Relaxed structures: Ba4Mg4AsP3O2

Biaxial strain was applied to Ba4Mg4AsP3O2 in the (010) plane. Positive strain is tensile. Indices refer to the conventional cell of the ordered crystal (Amm2). On the tetragonal axes of the simpler crystal in which P and As aren't told apart, (010) is of the type {110}. The atoms and the rest of the lattice relaxed, so that the only stress is the imposed one.

Ba4Mg4AsP3O2 (Amm2), relaxed in PBEsol (VASP):
{"group": "Amm2", "cell": {"a": 6.119, "b": 6.119, "c": 16.529}, "sites": [["As", "2a", 0, 0, 0.6139], ["Ba", "2a", 0, 0, 0.1637], ["Ba", "2a", 0, 0, 0.8376], ["Ba", "2b", 0.5, 0, 0.3369], ["Ba", "2b", 0.5, 0, 0.6636], ["Mg", "8f", 0.2518, 0.2483, 0.9993], ["O", "2a", 0, 0, 0.9997], ["O", "2b", 0.5, 0, 0.4993], ["P", "2a", 0, 0, 0.3888], ["P", "2b", 0.5, 0, 0.1112], ["P", "2b", 0.5, 0, 0.8882]]}

Ba4Mg4AsP3O2 (Amm2), -1.5% biaxial strain in the (010) plane, relaxed in HSE06 (VASP):
{"group": "Amm2", "cell": {"a": 6.059, "b": 6.161, "c": 16.484}, "sites": [["As", "2a", 0, 0, 0.3863], ["Ba", "2a", 0, 0, 0.1632], ["Ba", "2a", 0, 0, 0.8355], ["Ba", "2b", 0.5, 0, 0.3353], ["Ba", "2b", 0.5, 0, 0.6639], ["Mg", "8f", 0.2518, 0.2483, 0.0007], ["O", "2a", 0, 0, 0.0004], ["O", "2b", 0.5, 0, 0.5007], ["P", "2a", 0, 0, 0.6116], ["P", "2b", 0.5, 0, 0.1119], ["P", "2b", 0.5, 0, 0.8885]]}

Ba4Mg4AsP3O2 (Amm2), -1.5% biaxial strain in the (010) plane, relaxed in PBEsol (VASP):
{"group": "Amm2", "cell": {"a": 6.027, "b": 6.129, "c": 16.281}, "sites": [["As", "2a", 0, 0, 0.3853], ["Ba", "2a", 0, 0, 0.1644], ["Ba", "2a", 0, 0, 0.8342], ["Ba", "2b", 0.5, 0, 0.334], ["Ba", "2b", 0.5, 0, 0.6654], ["Mg", "8f", 0.2518, 0.2483, 0.0007], ["O", "2a", 0, 0, 0.0003], ["O", "2b", 0.5, 0, 0.5007], ["P", "2a", 0, 0, 0.6125], ["P", "2b", 0.5, 0, 0.1129], ["P", "2b", 0.5, 0, 0.8875]]}

Ba4Mg4AsP3O2 (Amm2), -1.5% biaxial strain in the (010) plane, relaxed in r2SCAN (VASP):
{"group": "Amm2", "cell": {"a": 6.064, "b": 6.166, "c": 16.508}, "sites": [["As", "2a", 0, 0, 0.3865], ["Ba", "2a", 0, 0, 0.1641], ["Ba", "2a", 0, 0, 0.8345], ["Ba", "2b", 0.5, 0, 0.3344], ["Ba", "2b", 0.5, 0, 0.6649], ["Mg", "8f", 0.2518, 0.2483, 0.0007], ["O", "2a", 0, 0, 0.0004], ["O", "2b", 0.5, 0, 0.5007], ["P", "2a", 0, 0, 0.6114], ["P", "2b", 0.5, 0, 0.1116], ["P", "2b", 0.5, 0, 0.8888]]}

Ba4Mg4AsP3O2 (Amm2), -3% biaxial strain in the (010) plane, relaxed in HSE06 (VASP):
{"group": "Amm2", "cell": {"a": 5.967, "b": 6.173, "c": 16.233}, "sites": [["As", "2a", 0, 0, 0.3856], ["Ba", "2a", 0, 0, 0.1651], ["Ba", "2a", 0, 0, 0.8335], ["Ba", "2b", 0.5, 0, 0.3331], ["Ba", "2b", 0.5, 0, 0.6661], ["Mg", "8f", 0.2518, 0.2484, 0.0007], ["O", "2a", 0, 0, 0.0004], ["O", "2b", 0.5, 0, 0.5006], ["P", "2a", 0, 0, 0.6126], ["P", "2b", 0.5, 0, 0.1128], ["P", "2b", 0.5, 0, 0.8875]]}

Ba4Mg4AsP3O2 (Amm2), -3% biaxial strain in the (010) plane, relaxed in PBEsol (VASP):
{"group": "Amm2", "cell": {"a": 5.936, "b": 6.14, "c": 16.033}, "sites": [["As", "2a", 0, 0, 0.3847], ["Ba", "2a", 0, 0, 0.1663], ["Ba", "2a", 0, 0, 0.8321], ["Ba", "2b", 0.5, 0, 0.3318], ["Ba", "2b", 0.5, 0, 0.6675], ["Mg", "8f", 0.2518, 0.2484, 0.0007], ["O", "2a", 0, 0, 0.0003], ["O", "2b", 0.5, 0, 0.5006], ["P", "2a", 0, 0, 0.6135], ["P", "2b", 0.5, 0, 0.1137], ["P", "2b", 0.5, 0, 0.8865]]}

Ba4Mg4AsP3O2 (Amm2), -3% biaxial strain in the (010) plane, relaxed in r2SCAN (VASP):
{"group": "Amm2", "cell": {"a": 5.971, "b": 6.176, "c": 16.257}, "sites": [["As", "2a", 0, 0, 0.3859], ["Ba", "2a", 0, 0, 0.1661], ["Ba", "2a", 0, 0, 0.8325], ["Ba", "2b", 0.5, 0, 0.3321], ["Ba", "2b", 0.5, 0, 0.6671], ["Mg", "8f", 0.2517, 0.2484, 0.0007], ["O", "2a", 0, 0, 0.0004], ["O", "2b", 0.5, 0, 0.5007], ["P", "2a", 0, 0, 0.6124], ["P", "2b", 0.5, 0, 0.1125], ["P", "2b", 0.5, 0, 0.8878]]}

Ba4Mg4AsP3O2 (Amm2), -4.5% biaxial strain in the (010) plane, relaxed in HSE06 (VASP):
{"group": "Amm2", "cell": {"a": 5.874, "b": 6.185, "c": 15.982}, "sites": [["As", "2a", 0, 0, 0.3852], ["Ba", "2a", 0, 0, 0.1669], ["Ba", "2a", 0, 0, 0.8316], ["Ba", "2b", 0.5, 0, 0.331], ["Ba", "2b", 0.5, 0, 0.6681], ["Mg", "8f", 0.2517, 0.2484, 0.0007], ["O", "2a", 0, 0, 0.0004], ["O", "2b", 0.5, 0, 0.5006], ["P", "2a", 0, 0, 0.6134], ["P", "2b", 0.5, 0, 0.1134], ["P", "2b", 0.5, 0, 0.8867]]}

Ba4Mg4AsP3O2 (Amm2), -4.5% biaxial strain in the (010) plane, relaxed in PBEsol (VASP):
{"group": "Amm2", "cell": {"a": 5.844, "b": 6.151, "c": 15.785}, "sites": [["As", "2a", 0, 0, 0.3842], ["Ba", "2a", 0, 0, 0.1683], ["Ba", "2a", 0, 0, 0.8301], ["Ba", "2b", 0.5, 0, 0.3296], ["Ba", "2b", 0.5, 0, 0.6697], ["Mg", "8f", 0.2518, 0.2483, 0.0008], ["O", "2a", 0, 0, 0.0002], ["O", "2b", 0.5, 0, 0.5005], ["P", "2a", 0, 0, 0.6141], ["P", "2b", 0.5, 0, 0.1143], ["P", "2b", 0.5, 0, 0.8858]]}

Ba4Mg4AsP3O2 (Amm2), -4.5% biaxial strain in the (010) plane, relaxed in r2SCAN (VASP):
{"group": "Amm2", "cell": {"a": 5.879, "b": 6.188, "c": 16.005}, "sites": [["As", "2a", 0, 0, 0.3855], ["Ba", "2a", 0, 0, 0.1679], ["Ba", "2a", 0, 0, 0.8306], ["Ba", "2b", 0.5, 0, 0.33], ["Ba", "2b", 0.5, 0, 0.6691], ["Mg", "8f", 0.2517, 0.2484, 0.0007], ["O", "2a", 0, 0, 0.0004], ["O", "2b", 0.5, 0, 0.5006], ["P", "2a", 0, 0, 0.6131], ["P", "2b", 0.5, 0, 0.1131], ["P", "2b", 0.5, 0, 0.8871]]}

Ba4Mg4AsP3O2 (Amm2), -4.5% biaxial strain in the (010) plane, other dimensions held, relaxed in HSE06 (VASP):
{"group": "Amm2", "cell": {"a": 5.874, "b": 6.151, "c": 15.982}, "sites": [["As", "2a", 0, 0, 0.3852], ["Ba", "2a", 0, 0, 0.1671], ["Ba", "2a", 0, 0, 0.8314], ["Ba", "2b", 0.5, 0, 0.3308], ["Ba", "2b", 0.5, 0, 0.6683], ["Mg", "8f", 0.2517, 0.2484, 0.0007], ["O", "2a", 0, 0, 0.0004], ["O", "2b", 0.5, 0, 0.5006], ["P", "2a", 0, 0, 0.6134], ["P", "2b", 0.5, 0, 0.1135], ["P", "2b", 0.5, 0, 0.8867]]}

Ba4Mg4AsP3O2 (Amm2), -4.5% biaxial strain in the (010) plane, other dimensions held, relaxed in PBEsol (VASP):
{"group": "Amm2", "cell": {"a": 5.844, "b": 6.119, "c": 15.785}, "sites": [["As", "2a", 0, 0, 0.3842], ["Ba", "2a", 0, 0, 0.1685], ["Ba", "2a", 0, 0, 0.8299], ["Ba", "2b", 0.5, 0, 0.3294], ["Ba", "2b", 0.5, 0, 0.6699], ["Mg", "8f", 0.2518, 0.2483, 0.0008], ["O", "2a", 0, 0, 0.0002], ["O", "2b", 0.5, 0, 0.5005], ["P", "2a", 0, 0, 0.6142], ["P", "2b", 0.5, 0, 0.1144], ["P", "2b", 0.5, 0, 0.8857]]}

Ba4Mg4AsP3O2 (Amm2), -4.5% biaxial strain in the (010) plane, other dimensions held, relaxed in r2SCAN (VASP):
{"group": "Amm2", "cell": {"a": 5.879, "b": 6.156, "c": 16.005}, "sites": [["As", "2a", 0, 0, 0.3855], ["Ba", "2a", 0, 0, 0.168], ["Ba", "2a", 0, 0, 0.8304], ["Ba", "2b", 0.5, 0, 0.3298], ["Ba", "2b", 0.5, 0, 0.6693], ["Mg", "8f", 0.2517, 0.2484, 0.0007], ["O", "2a", 0, 0, 0.0004], ["O", "2b", 0.5, 0, 0.5007], ["P", "2a", 0, 0, 0.6131], ["P", "2b", 0.5, 0, 0.1131], ["P", "2b", 0.5, 0, 0.8871]]}
